Relaxed crystal structures

Nb5N6 (P63/mcm), relaxed in revTPSS:
{"group": "P6_3/mcm", "cell": {"a": 5.207, "c": 10.367}, "sites": [["Nb", "4d", "1/3", "2/3", 0], ["Nb", "6g", 0.3262, 0, 0.25], ["N", "12k", 0.3367, 0, 0.6218]]}
